Relaxed surfaces of Ti (P63/mmc)

Miller indices refer to the conventional cell with roughly a = 3.0 Å, c = 4.7 Å. A slab's termination, or an adsorbate's site, needn't be the most stable one. Unless it was free, the lattice is the bulk crystal's, which may come from another functional.

A (10-11) slab with N added as an adsorbate (NTi24), relaxed in RPBE with the first 12 atoms held:
25
Lattice="4.45 5.353 0 -4.45 5.353 0 0 0 21.8375" pbc="T T F"
Ti 0 2.227 6.202
Ti -1.483 7.58 6.202
Ti 1.483 7.58 6.202
Ti -1.483 4.648 6.584
Ti 1.483 4.648 6.584
Ti 0 10.001 6.584
Ti -2.967 6.423 8.329
Ti 0 6.423 8.329
Ti 2.967 6.423 8.329
Ti 0 3.525 8.703
Ti -1.483 8.878 8.703
Ti 1.483 8.878 8.703
Ti -1.476 5.151 10.631
Ti 1.476 5.151 10.631
Ti 0 10.519 10.614
Ti -1.481 2.24 11.002
Ti 1.481 2.24 11.002
Ti 0 7.614 11.011
Ti -3.036 3.956 12.793
Ti 0 4.002 12.761
Ti 3.036 3.956 12.793
Ti 0 1.064 13.121
Ti -1.465 6.452 13.161
Ti 1.465 6.452 13.161
N 0 7.871 13.253

A (10-11) slab with CO added as an adsorbate (COTi16), relaxed in RPBE with the first 8 atoms held:
18
Lattice="1.4833 5.353 0 -5.9333 0 0 0 0 21.8375" pbc="T T F"
Ti -2.967 2.227 6.202
Ti 0 2.227 6.202
Ti -4.45 4.648 6.584
Ti -1.483 4.648 6.584
Ti -4.45 1.07 8.329
Ti -1.483 1.07 8.329
Ti -2.967 3.525 8.703
Ti 0 3.525 8.703
Ti -4.415 5.175 10.608
Ti -1.518 5.173 10.615
Ti -4.444 2.257 10.96
Ti -1.485 2.235 11.081
Ti -0.007 3.992 12.654
Ti -2.964 4.025 12.757
Ti -2.981 1.137 13.226
Ti 0.043 1.168 13.216
C -1.472 2.677 13.433
O -1.474 1.561 14.42

A (10-11) slab with OH added as an adsorbate (HOTi24), relaxed in RPBE with the first 12 atoms held:
26
Lattice="4.45 5.353 0 -4.45 5.353 0 0 0 21.8375" pbc="T T F"
Ti 0 2.227 6.202
Ti -1.483 7.58 6.202
Ti 1.483 7.58 6.202
Ti -1.483 4.648 6.584
Ti 1.483 4.648 6.584
Ti 0 10.001 6.584
Ti -2.967 6.423 8.329
Ti 0 6.423 8.329
Ti 2.967 6.423 8.329
Ti 0 3.525 8.703
Ti -1.483 8.878 8.703
Ti 1.483 8.878 8.703
Ti 1.483 5.135 10.631
Ti -1.487 5.128 10.657
Ti 0.003 10.481 10.657
Ti 1.483 2.221 11.03
Ti -1.496 2.254 10.985
Ti 0.011 7.607 10.986
Ti 0.023 4.001 12.704
Ti 2.942 4 12.704
Ti -2.967 3.966 12.778
Ti 1.482 6.458 13.116
Ti -0.054 1.137 13.161
Ti -1.431 6.49 13.161
O -2.968 5.645 14.272
H -2.967 5.421 15.219

A (10-11) slab with OH added as an adsorbate (HOTi24), relaxed in RPBE with the first 12 atoms held:
26
Lattice="4.45 5.353 0 -4.45 5.353 0 0 0 21.8375" pbc="T T F"
Ti 0 2.227 6.202
Ti -1.483 7.58 6.202
Ti 1.483 7.58 6.202
Ti -1.483 4.648 6.584
Ti 1.483 4.648 6.584
Ti 0 10.001 6.584
Ti -2.967 6.423 8.329
Ti 0 6.423 8.329
Ti 2.967 6.423 8.329
Ti 0 3.525 8.703
Ti -1.483 8.878 8.703
Ti 1.483 8.878 8.703
Ti 1.503 5.116 10.642
Ti -1.485 5.181 10.633
Ti -0.015 10.465 10.648
Ti 1.49 2.225 11.02
Ti -1.48 2.277 10.952
Ti -0.005 7.575 11.026
Ti -0.054 4.015 12.741
Ti -2.896 4.025 12.763
Ti 2.963 3.955 13.024
Ti -0.062 1.072 13.067
Ti 1.548 6.409 13.081
Ti -1.479 6.476 13.247
O -1.388 7.991 14.598
H -1.774 8.133 15.476
